Relaxed structures from a DFT study of the aqueous cleavage of the Si-O bond of Si(C2H5)(OH)2-OSiH3 (a cluster model of a low-k film or a silane's monolayer) by HF; 3 further explicit waters

They can include metastable forms and fragments. Learned potentials proposed many of the starting structures.

The reactants' complex (2 C, 1 F, 17 H, 6 O and 2 Si atoms, singlet), relaxed in B3LYP-D4 in a continuum of water:
28
pbc="F F F"
C 1.412 -2.24 1.694
C 2.086 -1.404 0.593
Si 1.004 -0.127 -0.184
O 0.455 0.999 0.915
O -0.353 -0.823 -0.783
O 1.821 0.662 -1.361
Si 1.921 1.981 -2.343
F -3.336 1.936 -0.033
O -2.139 0.869 1.728
O -2.223 -1.75 1.063
O -2.057 0.729 -2.116
H 1.027 -1.603 2.507
H 0.561 -2.816 1.297
H 2.119 -2.956 2.14
H 2.467 -2.057 -0.212
H 2.971 -0.879 0.996
H 1.094 1.539 1.405
H -0.988 -0.252 -1.307
H 2.996 1.735 -3.331
H 0.631 2.191 -3.047
H 2.241 3.185 -1.539
H -1.526 -1.577 0.388
H -1.181 1.005 1.517
H -2.263 -0.11 1.603
H -1.803 -2.339 1.708
H -2.817 1.47 0.761
H -1.574 1.396 -2.629
H -2.546 1.236 -1.43

The products' complex (2 C, 1 F, 17 H, 6 O and 2 Si atoms, singlet), relaxed in B3LYP-D4 in a continuum of water:
28
pbc="F F F"
C -0.684 1.669 2.952
C -0.013 2.005 1.61
Si -0.909 1.395 0.117
O -0.082 1.781 -1.232
O -1.312 -0.197 0.164
O 0.881 -1.675 0.38
Si 1.853 -1.801 1.716
F -2.366 2.113 0.045
O -2.413 -1.227 -2.19
O -0.221 -0.025 -3.236
O 1.824 -1.444 -2.073
H -1.698 2.097 3.017
H -0.102 2.066 3.798
H -0.775 0.58 3.093
H 1.007 1.582 1.572
H 0.115 3.096 1.5
H -0.144 1.192 -2.029
H -0.543 -0.822 0.28
H 2.844 -0.697 1.758
H 2.578 -3.097 1.724
H 0.955 -1.718 2.89
H -2.39 -2.196 -2.167
H -0.276 0.21 -4.175
H -2.128 -0.942 -1.292
H 1.14 -0.929 -2.567
H -1.054 -0.518 -3.015
H 2.624 -0.897 -2.105
H 1.287 -1.599 -0.537

An intermediate (2 C, 1 F, 17 H, 6 O and 2 Si atoms, singlet), relaxed in B3LYP-D4 in a continuum of water:
28
pbc="F F F"
C 0.395 -2.691 -1.972
C 0.123 -2.395 -0.487
Si 0.722 -0.698 0.069
O 0.929 -0.391 1.726
O 1.141 0.471 -1.095
O -0.907 0.087 0.181
Si -2.366 -0.276 -0.486
F 2.41 -1.252 0.019
O 0.467 1.844 3.164
O -0.828 2.476 1.055
O 0.865 3.136 -0.739
H -0.145 -1.993 -2.631
H 0.081 -3.712 -2.246
H 1.467 -2.6 -2.21
H 0.651 -3.137 0.136
H -0.948 -2.545 -0.27
H 1.798 -0.695 2.026
H 0.64 0.963 2.737
H -3.066 -1.345 0.272
H -2.233 -0.709 -1.899
H -3.195 0.954 -0.436
H 2.051 0.346 -1.404
H -0.342 2.379 1.953
H 0.476 3.55 -1.525
H -0.905 1.497 0.718
H -0.175 2.896 0.383
H 0.989 2.177 -0.971
H -0.095 1.661 3.932

An intermediate (2 C, 1 F, 17 H, 6 O and 2 Si atoms, singlet), relaxed in B3LYP-D4 in a continuum of water:
28
pbc="F F F"
C -0.492 -0.188 -3.182
C -1.396 0.144 -1.983
Si -1.188 -1.017 -0.534
O -1.628 -0.468 0.989
O -0.187 -2.348 -0.652
O 0.566 -0.119 -0.131
Si 2.055 -0.858 0.115
F -2.615 -1.922 -0.746
O -0.097 -0.116 3.229
O 0.528 2.412 0.248
O 1.054 2.328 2.887
H -0.643 0.525 -4.009
H -0.695 -1.197 -3.575
H 0.574 -0.153 -2.905
H -1.195 1.173 -1.639
H -2.453 0.124 -2.294
H -2.519 -0.74 1.258
H -0.639 -3.191 -0.795
H 1.979 -1.838 1.217
H 2.969 0.245 0.498
H 2.538 -1.489 -1.13
H 0.521 0.898 -0.002
H 0.515 -0.865 3.293
H -0.616 -0.275 2.403
H 0.711 2.48 1.226
H -0.362 2.776 0.121
H 0.702 1.416 3.061
H 2.01 2.264 3.031
